Relaxed structures from a DFT study of a free-standing (110) film of 3 cation layers cut from tetragonal (P42/nmc) Hf0.5Zr0.5O2; indexed on a 3.6 × 3.6 × 5.2 Å cell, Hf and Zr in alternate planes, bare

They can include metastable forms, forms that only their symmetry keeps from distorting, and reference structures, such as a clean host or a free molecule. Many lattices were held, and may come from another functional. Learned potentials proposed many of the starting structures, and made any amorphous part.

A film (3 Hf, 12 O and 3 Zr atoms), relaxed in r2SCAN+rVV10:
18
Lattice="5.0625 0 0 0 5.1806 0 0 0 21.2" pbc="T T F"
O 1.694 1.139 6.986
O 4.213 3.685 7.02
Hf 0.474 2.385 7.9
Zr 2.979 4.972 7.882
O 4.141 1.218 8.714
O 1.525 3.865 8.8
O 1.417 1.47 9.692
O 3.868 4.064 9.729
Zr 0 0.327 10.574
Hf 2.48 2.946 10.629
O 3.714 1.534 11.443
O 1.059 4.03 11.537
O 0.999 1.292 12.415
O 3.437 3.874 12.439
Hf 4.626 2.451 13.24
Zr 2.061 5.026 13.349
O 3.42 1.186 14.159
O 0.812 3.749 14.214

A film (3 Hf, 12 O and 3 Zr atoms), relaxed in r2SCAN+rVV10:
18
Lattice="5.0625 0 0 0 5.1806 0 0 0 21.2" pbc="T T F"
O 1.102 1.831 7.004
O 3.657 4.398 6.988
Zr 2.344 0.553 7.865
Hf 4.869 3.144 7.9
O 1.237 4.275 8.732
O 3.773 1.68 8.757
O 1.435 1.45 9.726
O 3.958 4.026 9.708
Hf 2.883 2.586 10.6
Zr 0.348 5.177 10.6
O 3.958 1.147 11.492
O 1.434 3.722 11.474
O 3.773 3.492 12.444
O 1.238 0.898 12.468
Hf 4.869 2.029 13.299
Zr 2.345 4.62 13.334
O 3.658 0.774 14.212
O 1.103 3.341 14.197
